Relaxed structures from a DFT study of these cases:
- a 2-atom Mn cluster on bare TiN(111), ending in Ti
- a single Mn adatom on bare TiN(111), ending in Ti
- a 3-atom Mn cluster on bare TiN(111), ending in Ti
- a 4-atom Mn cluster on bare TiN(111), ending in Ti
- a 5-atom Mn cluster on bare TiN(111), ending in Ti
- a 6-atom Mn cluster on bare TiN(111), ending in Ti

They can include metastable forms and reference structures, such as a clean host or a free molecule. Learned potentials proposed many of the starting structures, and made any amorphous part.

A slab (Mn6N36O12Ti48, net moment 0.3 μB), relaxed in PBEsol with the first 48 atoms held:
102
Lattice="10.3475 0 0 -5.1737 8.9612 0 0 0 26.7" pbc="T T F"
O 1.725 0 2
O 6.898 0 2
O -0.862 1.494 2
O 4.311 1.494 2
O 1.725 2.987 2
O 6.898 2.987 2
O -0.862 4.481 2
O 4.311 4.481 2
O -3.449 5.974 2
O 1.725 5.974 2
O -0.862 7.468 2
O 4.311 7.468 2
Ti 3.449 0 2.95
Ti 8.623 0 2.95
Ti 0.862 1.494 2.95
Ti 6.036 1.494 2.95
Ti -1.725 2.987 2.95
Ti 3.449 2.987 2.95
Ti 0.862 4.481 2.95
Ti 6.036 4.481 2.95
Ti -1.725 5.974 2.95
Ti 3.449 5.974 2.95
Ti -4.312 7.468 2.95
Ti 0.862 7.468 2.95
N 0 0 4.17
N 5.174 0 4.17
N 2.587 1.494 4.17
N 7.761 1.494 4.17
N 0 2.987 4.17
N 5.174 2.987 4.17
N -2.587 4.481 4.17
N 2.587 4.481 4.17
N 0 5.974 4.17
N 5.174 5.974 4.17
N -2.587 7.468 4.17
N 2.587 7.468 4.17
Ti 1.725 0 5.389
Ti 6.898 0 5.389
Ti -0.862 1.494 5.389
Ti 4.311 1.494 5.389
Ti 1.725 2.987 5.389
Ti 6.898 2.987 5.389
Ti -0.862 4.481 5.389
Ti 4.311 4.481 5.389
Ti -3.449 5.974 5.389
Ti 1.725 5.974 5.389
Ti -0.862 7.468 5.389
Ti 4.311 7.468 5.389
N 3.441 0.003 6.611
N 8.63 0.007 6.607
N 0.864 1.494 6.622
N 6.041 1.502 6.608
N -1.716 2.998 6.613
N 3.454 2.979 6.617
N 0.869 4.475 6.607
N 6.037 4.483 6.619
N -1.732 5.978 6.606
N 3.454 5.967 6.607
N 0.864 7.47 6.599
N 6.027 7.47 6.618
Ti 5.163 0.01 7.807
Ti 7.778 1.51 7.827
Ti 0.005 2.993 7.849
Ti 5.174 2.994 7.849
Ti -2.585 4.484 7.846
Ti 2.598 4.461 7.836
Ti -0.006 5.964 7.802
Ti 5.172 5.97 7.849
Ti -2.609 7.473 7.835
Ti 2.602 7.47 7.806
Ti 10.343 -0.001 7.856
Ti 2.588 1.492 7.861
N 6.905 0.011 8.998
N 1.731 5.967 9
N -0.87 7.471 9.005
N 1.717 0.007 9.087
N -0.851 1.503 9.079
N 4.3 1.506 9.063
N 1.73 2.974 9.087
N 6.904 3.003 9.067
N -0.868 4.475 9.061
N 4.323 4.471 9.086
N 6.887 5.972 9.075
N 4.324 7.474 9.065
Ti 6.045 1.464 10.125
Ti -1.687 6.003 10.146
Ti 3.417 5.994 10.145
Ti 0.883 7.454 10.117
Ti 0.86 1.496 10.182
Ti 3.438 3.018 10.198
Ti 8.603 2.958 10.18
Ti 0.866 4.523 10.151
Ti 6.044 4.485 10.187
Ti -4.273 7.467 10.188
Ti -1.676 8.93 10.194
Ti 3.4 8.948 10.187
Mn 7.463 1.211 12.194
Mn 2.201 5.086 12.246
Mn 0.028 6.348 12.202
Mn -2.201 7.47 12.232
Mn 2.351 7.563 12.197
Mn 0.087 8.852 12.297

A slab (Mn6N36O12Ti48, net moment 17.9 μB), relaxed in PBEsol with the first 48 atoms held:
102
Lattice="10.3475 0 0 -5.1737 8.9612 0 0 0 26.7" pbc="T T F"
O 1.725 0 2
O 6.898 0 2
O -0.862 1.494 2
O 4.311 1.494 2
O 1.725 2.987 2
O 6.898 2.987 2
O -0.862 4.481 2
O 4.311 4.481 2
O -3.449 5.974 2
O 1.725 5.974 2
O -0.862 7.468 2
O 4.311 7.468 2
Ti 3.449 0 2.95
Ti 8.623 0 2.95
Ti 0.862 1.494 2.95
Ti 6.036 1.494 2.95
Ti -1.725 2.987 2.95
Ti 3.449 2.987 2.95
Ti 0.862 4.481 2.95
Ti 6.036 4.481 2.95
Ti -1.725 5.974 2.95
Ti 3.449 5.974 2.95
Ti -4.312 7.468 2.95
Ti 0.862 7.468 2.95
N 0 0 4.17
N 5.174 0 4.17
N 2.587 1.494 4.17
N 7.761 1.494 4.17
N 0 2.987 4.17
N 5.174 2.987 4.17
N -2.587 4.481 4.17
N 2.587 4.481 4.17
N 0 5.974 4.17
N 5.174 5.974 4.17
N -2.587 7.468 4.17
N 2.587 7.468 4.17
Ti 1.725 0 5.389
Ti 6.898 0 5.389
Ti -0.862 1.494 5.389
Ti 4.311 1.494 5.389
Ti 1.725 2.987 5.389
Ti 6.898 2.987 5.389
Ti -0.862 4.481 5.389
Ti 4.311 4.481 5.389
Ti -3.449 5.974 5.389
Ti 1.725 5.974 5.389
Ti -0.862 7.468 5.389
Ti 4.311 7.468 5.389
N 8.61 0 6.617
N 0.854 1.492 6.602
N 6.035 1.499 6.609
N 3.452 3.001 6.607
N 8.615 2.985 6.616
N 0.868 4.481 6.615
N 6.043 4.491 6.616
N -1.712 5.967 6.615
N 3.455 5.98 6.621
N 0.865 7.462 6.617
N 6.035 7.466 6.608
N -1.721 8.96 6.601
Ti 2.582 1.505 7.793
Ti 7.745 1.491 7.846
Ti -0.013 2.988 7.822
Ti 5.18 3.006 7.83
Ti 2.59 4.502 7.845
Ti 5.183 5.978 7.85
Ti -2.583 7.451 7.815
Ti 0.01 8.959 7.821
Ti 5.156 8.951 7.821
Ti -2.577 4.481 7.852
Ti 0.018 5.961 7.852
Ti 2.577 7.459 7.859
N 4.313 1.511 9.008
N 9.473 1.492 9.042
N 1.72 3.001 9.02
N -0.858 7.462 9.037
N -3.454 8.952 8.992
N 6.897 2.999 9.069
N -0.859 4.475 9.082
N 4.317 4.493 9.07
N -3.434 5.968 9.071
N 1.738 5.981 9.111
N 4.3 7.467 9.076
N 1.729 8.952 9.075
Ti 3.434 0.02 10.142
Ti 0.883 1.488 10.144
Ti 8.669 0.014 10.193
Ti 5.995 1.496 10.187
Ti -1.692 2.978 10.179
Ti 3.447 2.955 10.181
Ti 0.855 4.442 10.16
Ti 6.024 4.451 10.179
Ti -1.734 6.021 10.183
Ti 3.466 5.977 10.179
Ti -4.276 7.506 10.183
Ti 0.826 7.521 10.178
Mn 0.362 0.074 12.188
Mn 4.918 0.185 12.195
Mn 0.197 2.745 12.212
Mn 4.972 2.756 12.168
Mn -2.591 7.769 12.193
Mn 2.615 1.424 12.29

A slab (Mn6N36O12Ti48, net moment 16.7 μB), relaxed in PBEsol with the first 48 atoms held:
102
Lattice="10.3475 0 0 -5.1737 8.9612 0 0 0 26.7" pbc="T T F"
O 1.725 0 2
O 6.898 0 2
O -0.862 1.494 2
O 4.311 1.494 2
O 1.725 2.987 2
O 6.898 2.987 2
O -0.862 4.481 2
O 4.311 4.481 2
O -3.449 5.974 2
O 1.725 5.974 2
O -0.862 7.468 2
O 4.311 7.468 2
Ti 3.449 0 2.95
Ti 8.623 0 2.95
Ti 0.862 1.494 2.95
Ti 6.036 1.494 2.95
Ti -1.725 2.987 2.95
Ti 3.449 2.987 2.95
Ti 0.862 4.481 2.95
Ti 6.036 4.481 2.95
Ti -1.725 5.974 2.95
Ti 3.449 5.974 2.95
Ti -4.312 7.468 2.95
Ti 0.862 7.468 2.95
N 0 0 4.17
N 5.174 0 4.17
N 2.587 1.494 4.17
N 7.761 1.494 4.17
N 0 2.987 4.17
N 5.174 2.987 4.17
N -2.587 4.481 4.17
N 2.587 4.481 4.17
N 0 5.974 4.17
N 5.174 5.974 4.17
N -2.587 7.468 4.17
N 2.587 7.468 4.17
Ti 1.725 0 5.389
Ti 6.898 0 5.389
Ti -0.862 1.494 5.389
Ti 4.311 1.494 5.389
Ti 1.725 2.987 5.389
Ti 6.898 2.987 5.389
Ti -0.862 4.481 5.389
Ti 4.311 4.481 5.389
Ti -3.449 5.974 5.389
Ti 1.725 5.974 5.389
Ti -0.862 7.468 5.389
Ti 4.311 7.468 5.389
N 8.633 0.015 6.612
N 0.876 1.498 6.612
N 6.04 1.488 6.622
N 3.459 2.974 6.614
N 8.617 2.992 6.615
N 0.857 4.484 6.597
N 6.029 4.472 6.612
N -1.739 5.975 6.613
N 3.452 5.983 6.596
N -4.309 7.478 6.615
N 0.858 7.479 6.609
N -1.718 8.956 6.622
Ti 0.021 0.015 7.847
Ti -0.012 2.985 7.819
Ti 2.595 4.468 7.791
Ti 7.738 4.472 7.848
Ti -0.018 5.988 7.811
Ti 5.183 5.985 7.82
Ti 2.586 7.491 7.811
Ti 5.174 0.001 7.863
Ti 2.615 1.481 7.859
Ti 7.768 1.508 7.858
Ti 5.173 2.957 7.86
Ti -2.6 7.47 7.86
N 1.745 2.985 9.011
N -0.893 4.484 9.031
N 4.308 4.464 9.01
N 1.724 5.981 8.968
N 4.328 7.499 9.031
N 6.906 0.007 9.075
N -0.86 1.511 9.077
N 4.316 1.493 9.135
N 6.907 2.969 9.105
N 6.887 5.985 9.077
N -0.867 7.469 9.074
N -3.433 8.948 9.106
Ti 0.878 1.538 10.134
Ti 0.869 4.495 10.084
Ti 6 4.494 10.134
Ti 3.443 5.979 10.084
Ti 6.057 1.485 10.184
Ti -1.673 3.005 10.196
Ti 3.409 3.068 10.242
Ti -1.695 5.968 10.159
Ti 0.9 7.412 10.203
Ti 6.003 7.439 10.196
Ti -1.717 8.945 10.184
Ti 3.45 8.939 10.159
Mn 2.27 5.034 12.011
Mn 1.007 3.074 12.293
Mn 4.6 5.146 12.292
Mn 0.117 5.918 12.299
Mn 2.581 7.337 12.298
Mn 2.239 5.07 14.18

A slab (Mn6N36O12Ti48, net moment 1.3 μB), relaxed in PBEsol with the first 48 atoms held:
102
Lattice="10.3475 0 0 -5.1737 8.9612 0 0 0 26.7" pbc="T T F"
O 1.725 0 2
O 6.898 0 2
O -0.862 1.494 2
O 4.311 1.494 2
O 1.725 2.987 2
O 6.898 2.987 2
O -0.862 4.481 2
O 4.311 4.481 2
O -3.449 5.974 2
O 1.725 5.974 2
O -0.862 7.468 2
O 4.311 7.468 2
Ti 3.449 0 2.95
Ti 8.623 0 2.95
Ti 0.862 1.494 2.95
Ti 6.036 1.494 2.95
Ti -1.725 2.987 2.95
Ti 3.449 2.987 2.95
Ti 0.862 4.481 2.95
Ti 6.036 4.481 2.95
Ti -1.725 5.974 2.95
Ti 3.449 5.974 2.95
Ti -4.312 7.468 2.95
Ti 0.862 7.468 2.95
N 0 0 4.17
N 5.174 0 4.17
N 2.587 1.494 4.17
N 7.761 1.494 4.17
N 0 2.987 4.17
N 5.174 2.987 4.17
N -2.587 4.481 4.17
N 2.587 4.481 4.17
N 0 5.974 4.17
N 5.174 5.974 4.17
N -2.587 7.468 4.17
N 2.587 7.468 4.17
Ti 1.725 0 5.389
Ti 6.898 0 5.389
Ti -0.862 1.494 5.389
Ti 4.311 1.494 5.389
Ti 1.725 2.987 5.389
Ti 6.898 2.987 5.389
Ti -0.862 4.481 5.389
Ti 4.311 4.481 5.389
Ti -3.449 5.974 5.389
Ti 1.725 5.974 5.389
Ti -0.862 7.468 5.389
Ti 4.311 7.468 5.389
N 3.453 0.007 6.608
N 8.623 0 6.62
N 0.869 1.483 6.616
N 6.042 1.505 6.617
N -1.721 2.98 6.608
N 3.449 2.987 6.62
N 0.866 4.473 6.608
N 6.028 4.481 6.608
N -1.725 5.974 6.601
N 3.436 5.974 6.616
N 0.866 7.475 6.608
N 6.028 7.467 6.608
Ti 5.186 0.022 7.832
Ti 0.013 2.965 7.832
Ti 7.755 4.471 7.811
Ti 0.01 5.974 7.811
Ti 5.148 5.974 7.832
Ti -2.592 7.477 7.811
Ti 2.59 1.49 7.853
Ti 7.764 1.497 7.853
Ti 5.175 2.992 7.853
Ti 2.582 4.479 7.853
Ti 2.582 7.469 7.853
Ti 5.175 8.956 7.853
N -0.857 4.471 9.003
N 6.887 5.974 9.003
N -0.857 7.477 9.003
N 1.721 0.007 9.066
N 6.906 0.012 9.077
N -0.856 1.481 9.077
N 4.318 1.506 9.077
N 1.732 2.975 9.077
N 6.894 2.981 9.066
N 4.297 4.48 9.077
N 1.732 5.974 9.066
N 4.297 7.468 9.077
Ti 8.623 0 10.182
Ti 0.848 1.519 10.188
Ti 6.022 1.469 10.189
Ti -1.72 3.025 10.151
Ti 3.449 2.987 10.182
Ti 0.827 4.496 10.15
Ti 6.067 4.503 10.151
Ti -1.725 5.974 10.163
Ti 3.478 5.974 10.188
Ti -4.28 7.445 10.151
Ti 0.827 7.453 10.15
Ti -1.72 8.923 10.151
Mn -2.474 4.676 12.238
Mn -0.225 5.974 12.238
Mn -2.474 7.272 12.238
Mn -0.275 3.463 12.257
Mn 5.723 5.974 12.257
Mn -0.276 8.482 12.255

A slab (Mn6N36O12Ti48, net moment 2.6 μB), relaxed in PBEsol with the first 48 atoms held:
102
Lattice="10.3475 0 0 -5.1737 8.9612 0 0 0 26.7" pbc="T T F"
O 1.725 0 2
O 6.898 0 2
O -0.862 1.494 2
O 4.311 1.494 2
O 1.725 2.987 2
O 6.898 2.987 2
O -0.862 4.481 2
O 4.311 4.481 2
O -3.449 5.974 2
O 1.725 5.974 2
O -0.862 7.468 2
O 4.311 7.468 2
Ti 3.449 0 2.95
Ti 8.623 0 2.95
Ti 0.862 1.494 2.95
Ti 6.036 1.494 2.95
Ti -1.725 2.987 2.95
Ti 3.449 2.987 2.95
Ti 0.862 4.481 2.95
Ti 6.036 4.481 2.95
Ti -1.725 5.974 2.95
Ti 3.449 5.974 2.95
Ti -4.312 7.468 2.95
Ti 0.862 7.468 2.95
N 0 0 4.17
N 5.174 0 4.17
N 2.587 1.494 4.17
N 7.761 1.494 4.17
N 0 2.987 4.17
N 5.174 2.987 4.17
N -2.587 4.481 4.17
N 2.587 4.481 4.17
N 0 5.974 4.17
N 5.174 5.974 4.17
N -2.587 7.468 4.17
N 2.587 7.468 4.17
Ti 1.725 0 5.389
Ti 6.898 0 5.389
Ti -0.862 1.494 5.389
Ti 4.311 1.494 5.389
Ti 1.725 2.987 5.389
Ti 6.898 2.987 5.389
Ti -0.862 4.481 5.389
Ti 4.311 4.481 5.389
Ti -3.449 5.974 5.389
Ti 1.725 5.974 5.389
Ti -0.862 7.468 5.389
Ti 4.311 7.468 5.389
N 8.629 0.009 6.605
N 0.863 1.499 6.618
N 6.039 1.497 6.608
N -1.721 3.002 6.616
N 3.453 2.973 6.616
N 0.866 4.478 6.608
N 6.037 4.476 6.618
N -1.734 5.979 6.615
N 3.455 5.965 6.605
N 0.861 7.468 6.602
N 6.029 7.468 6.615
N -1.735 8.957 6.615
Ti 0.007 0.009 7.843
Ti 5.166 0.005 7.816
Ti 7.769 1.518 7.828
Ti 5.175 2.978 7.85
Ti 2.596 4.456 7.829
Ti -0.008 5.969 7.816
Ti 5.18 5.966 7.844
Ti 2.598 7.468 7.796
Ti 2.582 1.483 7.859
Ti 0.002 2.997 7.851
Ti -2.591 4.492 7.858
Ti -2.614 7.468 7.851
N 6.903 0.007 8.997
N 1.729 5.967 8.998
N -0.87 7.468 9.022
N 4.321 7.468 9.034
N 1.71 0.001 9.106
N -0.853 1.514 9.066
N 4.302 1.488 9.067
N 1.73 2.975 9.077
N 6.904 2.999 9.076
N -0.872 4.487 9.068
N 4.32 4.46 9.067
N 6.883 5.973 9.105
Ti 3.422 5.985 10.126
Ti 3.424 8.95 10.125
Ti 0.85 1.507 10.176
Ti 6.046 1.453 10.151
Ti 3.437 3.006 10.188
Ti 8.61 2.967 10.187
Ti 0.874 4.521 10.152
Ti 6.025 4.467 10.175
Ti -1.67 5.988 10.163
Ti 0.883 7.469 10.165
Ti 6.007 7.468 10.168
Ti -1.669 8.947 10.165
Mn 2.504 7.476 12.137
Mn 0.175 6.124 12.244
Mn 0.183 8.834 12.236
Mn 7.558 0.925 12.323
Mn 2.372 5.072 12.315
Mn 1.264 7.487 13.95

A slab (Mn6N36O12Ti48, net moment 1 μB), relaxed in r2SCAN+rVV10 with the first 48 atoms held:
102
Lattice="10.3475 0 0 -5.1737 8.9612 0 0 0 26.7" pbc="T T F"
O 1.725 0 2
O 6.898 0 2
O -0.862 1.494 2
O 4.311 1.494 2
O 1.725 2.987 2
O 6.898 2.987 2
O -0.862 4.481 2
O 4.311 4.481 2
O -3.449 5.974 2
O 1.725 5.974 2
O -0.862 7.468 2
O 4.311 7.468 2
Ti 3.449 0 2.95
Ti 8.623 0 2.95
Ti 0.862 1.494 2.95
Ti 6.036 1.494 2.95
Ti -1.725 2.987 2.95
Ti 3.449 2.987 2.95
Ti 0.862 4.481 2.95
Ti 6.036 4.481 2.95
Ti -1.725 5.974 2.95
Ti 3.449 5.974 2.95
Ti -4.312 7.468 2.95
Ti 0.862 7.468 2.95
N 0 0 4.17
N 5.174 0 4.17
N 2.587 1.494 4.17
N 7.761 1.494 4.17
N 0 2.987 4.17
N 5.174 2.987 4.17
N -2.587 4.481 4.17
N 2.587 4.481 4.17
N 0 5.974 4.17
N 5.174 5.974 4.17
N -2.587 7.468 4.17
N 2.587 7.468 4.17
Ti 1.725 0 5.389
Ti 6.898 0 5.389
Ti -0.862 1.494 5.389
Ti 4.311 1.494 5.389
Ti 1.725 2.987 5.389
Ti 6.898 2.987 5.389
Ti -0.862 4.481 5.389
Ti 4.311 4.481 5.389
Ti -3.449 5.974 5.389
Ti 1.725 5.974 5.389
Ti -0.862 7.468 5.389
Ti 4.311 7.468 5.389
N 3.452 0.002 6.623
N 8.623 0 6.631
N 0.867 1.487 6.628
N 6.04 1.501 6.628
N -1.722 2.986 6.623
N 3.449 2.987 6.631
N 0.863 4.478 6.623
N 6.033 4.482 6.623
N -1.724 5.974 6.619
N 3.441 5.974 6.628
N 0.863 7.471 6.623
N 6.033 7.467 6.623
Ti 5.183 0.016 7.852
Ti 2.588 1.491 7.871
Ti 7.762 1.496 7.871
Ti 0.009 2.972 7.852
Ti 5.175 2.99 7.871
Ti 2.584 4.481 7.871
Ti 7.759 4.478 7.854
Ti 0.003 5.974 7.854
Ti 5.156 5.974 7.852
Ti -2.589 7.471 7.854
Ti 2.584 7.468 7.871
Ti -5.172 8.959 7.871
N 6.906 0.014 9.091
N -0.854 1.48 9.091
N 4.32 1.507 9.091
N 1.732 2.973 9.091
N 6.901 2.991 9.083
N -0.859 4.474 9.052
N 4.296 4.481 9.091
N 1.721 5.974 9.082
N 6.891 5.974 9.052
N -0.858 7.474 9.051
N 4.295 7.467 9.091
N -3.447 8.958 9.082
Ti 0.861 1.496 10.223
Ti 6.035 1.492 10.224
Ti -1.72 3.003 10.195
Ti 0.847 4.485 10.195
Ti 6.048 4.492 10.195
Ti 3.451 5.974 10.224
Ti -4.3 7.456 10.195
Ti 0.846 7.463 10.195
Ti -1.72 8.945 10.195
Ti 8.623 0 10.25
Ti 3.449 2.987 10.25
Ti -1.725 5.974 10.263
Mn -0.122 3.199 12.403
Mn -2.531 4.578 12.429
Mn -0.11 5.973 12.428
Mn 5.42 5.975 12.403
Mn -2.532 7.374 12.428
Mn -0.124 8.749 12.402

A slab (Mn6N36O12Ti48, net moment 1.2 μB), relaxed in RPBE with the first 48 atoms held:
102
Lattice="10.3475 0 0 -5.1737 8.9612 0 0 0 26.7" pbc="T T F"
O 1.725 0 2
O 6.898 0 2
O -0.862 1.494 2
O 4.311 1.494 2
O 1.725 2.987 2
O 6.898 2.987 2
O -0.862 4.481 2
O 4.311 4.481 2
O -3.449 5.974 2
O 1.725 5.974 2
O -0.862 7.468 2
O 4.311 7.468 2
Ti 3.449 0 2.95
Ti 8.623 0 2.95
Ti 0.862 1.494 2.95
Ti 6.036 1.494 2.95
Ti -1.725 2.987 2.95
Ti 3.449 2.987 2.95
Ti 0.862 4.481 2.95
Ti 6.036 4.481 2.95
Ti -1.725 5.974 2.95
Ti 3.449 5.974 2.95
Ti -4.312 7.468 2.95
Ti 0.862 7.468 2.95
N 0 0 4.17
N 5.174 0 4.17
N 2.587 1.494 4.17
N 7.761 1.494 4.17
N 0 2.987 4.17
N 5.174 2.987 4.17
N -2.587 4.481 4.17
N 2.587 4.481 4.17
N 0 5.974 4.17
N 5.174 5.974 4.17
N -2.587 7.468 4.17
N 2.587 7.468 4.17
Ti 1.725 0 5.389
Ti 6.898 0 5.389
Ti -0.862 1.494 5.389
Ti 4.311 1.494 5.389
Ti 1.725 2.987 5.389
Ti 6.898 2.987 5.389
Ti -0.862 4.481 5.389
Ti 4.311 4.481 5.389
Ti -3.449 5.974 5.389
Ti 1.725 5.974 5.389
Ti -0.862 7.468 5.389
Ti 4.311 7.468 5.389
N 3.452 0.004 6.657
N 8.623 0 6.665
N 0.867 1.486 6.663
N 6.04 1.502 6.663
N -1.722 2.984 6.657
N 3.449 2.987 6.665
N 0.864 4.476 6.657
N 6.031 4.482 6.657
N -1.724 5.974 6.652
N 3.44 5.974 6.663
N 0.864 7.472 6.657
N 6.032 7.467 6.657
Ti 5.184 0.018 7.911
Ti 2.588 1.49 7.927
Ti 7.762 1.497 7.927
Ti 0.011 2.969 7.911
Ti 5.176 2.99 7.927
Ti 2.583 4.481 7.927
Ti 7.758 4.476 7.901
Ti 0.006 5.974 7.901
Ti 5.153 5.974 7.911
Ti -2.59 7.473 7.901
Ti 2.584 7.468 7.927
Ti -5.171 8.958 7.927
N -0.858 4.474 9.123
N 6.891 5.974 9.123
N -0.858 7.474 9.124
N 1.724 0 9.163
N 6.906 0.013 9.174
N -0.855 1.48 9.174
N 4.318 1.507 9.174
N 1.733 2.975 9.175
N 6.898 2.987 9.164
N 4.296 4.48 9.174
N 1.724 5.975 9.164
N 4.297 7.469 9.174
Ti 8.623 0 10.338
Ti 0.857 1.503 10.328
Ti 6.03 1.484 10.327
Ti -1.721 3.01 10.294
Ti 3.449 2.987 10.338
Ti 0.84 4.489 10.294
Ti 6.053 4.496 10.294
Ti -1.724 5.973 10.343
Ti 3.461 5.974 10.328
Ti -4.293 7.453 10.294
Ti 0.84 7.46 10.294
Ti -1.721 8.938 10.294
Mn -0.178 3.292 12.493
Mn -2.514 4.607 12.501
Mn -0.148 5.976 12.503
Mn 5.522 5.973 12.492
Mn -2.514 7.339 12.504
Mn -0.175 8.663 12.492

A slab (Mn6N36O12Ti48, net moment 4 μB), relaxed in r2SCAN+rVV10 with the first 48 atoms held:
102
Lattice="10.3475 0 0 -5.1737 8.9612 0 0 0 26.7" pbc="T T F"
O 1.725 0 2
O 6.898 0 2
O -0.862 1.494 2
O 4.311 1.494 2
O 1.725 2.987 2
O 6.898 2.987 2
O -0.862 4.481 2
O 4.311 4.481 2
O -3.449 5.974 2
O 1.725 5.974 2
O -0.862 7.468 2
O 4.311 7.468 2
Ti 3.449 0 2.95
Ti 8.623 0 2.95
Ti 0.862 1.494 2.95
Ti 6.036 1.494 2.95
Ti -1.725 2.987 2.95
Ti 3.449 2.987 2.95
Ti 0.862 4.481 2.95
Ti 6.036 4.481 2.95
Ti -1.725 5.974 2.95
Ti 3.449 5.974 2.95
Ti -4.312 7.468 2.95
Ti 0.862 7.468 2.95
N 0 0 4.17
N 5.174 0 4.17
N 2.587 1.494 4.17
N 7.761 1.494 4.17
N 0 2.987 4.17
N 5.174 2.987 4.17
N -2.587 4.481 4.17
N 2.587 4.481 4.17
N 0 5.974 4.17
N 5.174 5.974 4.17
N -2.587 7.468 4.17
N 2.587 7.468 4.17
Ti 1.725 0 5.389
Ti 6.898 0 5.389
Ti -0.862 1.494 5.389
Ti 4.311 1.494 5.389
Ti 1.725 2.987 5.389
Ti 6.898 2.987 5.389
Ti -0.862 4.481 5.389
Ti 4.311 4.481 5.389
Ti -3.449 5.974 5.389
Ti 1.725 5.974 5.389
Ti -0.862 7.468 5.389
Ti 4.311 7.468 5.389
N 8.627 0.005 6.621
N 0.863 1.495 6.632
N 6.038 1.493 6.623
N -1.723 2.996 6.627
N 3.451 2.978 6.627
N 0.864 4.481 6.623
N 6.036 4.48 6.632
N -1.731 5.978 6.631
N 3.453 5.97 6.622
N 0.863 7.468 6.619
N 6.033 7.468 6.633
N -1.731 8.957 6.632
Ti 2.594 7.468 7.835
Ti 0.007 0.004 7.873
Ti 5.167 0.002 7.853
Ti 2.585 1.49 7.878
Ti 7.766 1.507 7.853
Ti 0.001 2.993 7.864
Ti 5.175 2.981 7.865
Ti -2.59 4.485 7.877
Ti 2.593 4.468 7.853
Ti -0.007 5.973 7.852
Ti 5.18 5.971 7.874
Ti -2.605 7.468 7.879
N 6.899 0.003 9.044
N 1.725 5.971 9.043
N 1.71 0.004 9.115
N -0.854 1.509 9.08
N 4.308 1.487 9.088
N 1.732 2.974 9.088
N 6.906 3 9.089
N -0.867 4.488 9.085
N 4.319 4.466 9.08
N 6.883 5.971 9.115
N -0.868 7.468 9.069
N 4.317 7.468 9.06
Ti 0.847 1.511 10.24
Ti 6.047 1.48 10.192
Ti 3.448 3 10.22
Ti 8.622 2.976 10.219
Ti 0.872 4.493 10.19
Ti 6.02 4.463 10.24
Ti -1.695 5.976 10.22
Ti 3.434 5.981 10.183
Ti 0.875 7.468 10.234
Ti 6.005 7.468 10.246
Ti -1.695 8.959 10.222
Ti 3.436 8.955 10.182
Mn 2.666 7.474 12.346
Mn 0.153 6.035 12.392
Mn 0.154 8.888 12.402
Mn 7.721 1.203 12.458
Mn 2.542 4.77 12.461
Mn 1.226 7.416 14.342

A slab (Mn6N36O12Ti48, net moment 3.6 μB), relaxed in RPBE with the first 48 atoms held:
102
Lattice="10.3475 0 0 -5.1737 8.9612 0 0 0 26.7" pbc="T T F"
O 1.725 0 2
O 6.898 0 2
O -0.862 1.494 2
O 4.311 1.494 2
O 1.725 2.987 2
O 6.898 2.987 2
O -0.862 4.481 2
O 4.311 4.481 2
O -3.449 5.974 2
O 1.725 5.974 2
O -0.862 7.468 2
O 4.311 7.468 2
Ti 3.449 0 2.95
Ti 8.623 0 2.95
Ti 0.862 1.494 2.95
Ti 6.036 1.494 2.95
Ti -1.725 2.987 2.95
Ti 3.449 2.987 2.95
Ti 0.862 4.481 2.95
Ti 6.036 4.481 2.95
Ti -1.725 5.974 2.95
Ti 3.449 5.974 2.95
Ti -4.312 7.468 2.95
Ti 0.862 7.468 2.95
N 0 0 4.17
N 5.174 0 4.17
N 2.587 1.494 4.17
N 7.761 1.494 4.17
N 0 2.987 4.17
N 5.174 2.987 4.17
N -2.587 4.481 4.17
N 2.587 4.481 4.17
N 0 5.974 4.17
N 5.174 5.974 4.17
N -2.587 7.468 4.17
N 2.587 7.468 4.17
Ti 1.725 0 5.389
Ti 6.898 0 5.389
Ti -0.862 1.494 5.389
Ti 4.311 1.494 5.389
Ti 1.725 2.987 5.389
Ti 6.898 2.987 5.389
Ti -0.862 4.481 5.389
Ti 4.311 4.481 5.389
Ti -3.449 5.974 5.389
Ti 1.725 5.974 5.389
Ti -0.862 7.468 5.389
Ti 4.311 7.468 5.389
N 8.627 0.006 6.655
N 0.863 1.496 6.665
N 6.038 1.493 6.657
N -1.722 2.998 6.662
N 3.451 2.977 6.662
N 0.865 4.481 6.657
N 6.036 4.478 6.665
N -1.731 5.979 6.664
N 3.453 5.968 6.654
N 0.862 7.468 6.652
N 6.033 7.468 6.665
N -1.731 8.957 6.664
Ti 0.006 0.005 7.924
Ti 5.167 0.003 7.903
Ti 2.585 1.487 7.933
Ti 7.768 1.511 7.907
Ti 0 2.994 7.922
Ti 5.174 2.981 7.922
Ti -2.589 4.488 7.933
Ti 2.594 4.464 7.907
Ti -0.007 5.971 7.903
Ti 5.18 5.969 7.924
Ti -2.608 7.468 7.933
Ti 2.595 7.468 7.884
N 6.9 0.005 9.117
N 1.727 5.97 9.117
N -0.868 7.468 9.141
N 4.319 7.468 9.137
N 1.71 0.002 9.199
N -0.854 1.511 9.164
N 4.305 1.487 9.166
N 1.731 2.974 9.172
N 6.905 3 9.171
N -0.868 4.488 9.167
N 4.32 4.463 9.165
N 6.884 5.972 9.199
Ti 0.849 1.508 10.328
Ti 6.045 1.472 10.293
Ti 3.443 2.998 10.324
Ti 8.616 2.976 10.324
Ti 0.871 4.503 10.293
Ti 6.024 4.466 10.329
Ti -1.687 5.982 10.315
Ti 3.433 5.983 10.276
Ti 0.879 7.467 10.33
Ti 6.006 7.467 10.332
Ti -1.687 8.953 10.315
Ti 3.433 8.953 10.275
Mn 2.613 7.468 12.425
Mn 0.161 6.062 12.492
Mn 0.162 8.882 12.485
Mn 7.661 1.134 12.566
Mn 2.486 4.846 12.561
Mn 1.235 7.493 14.359
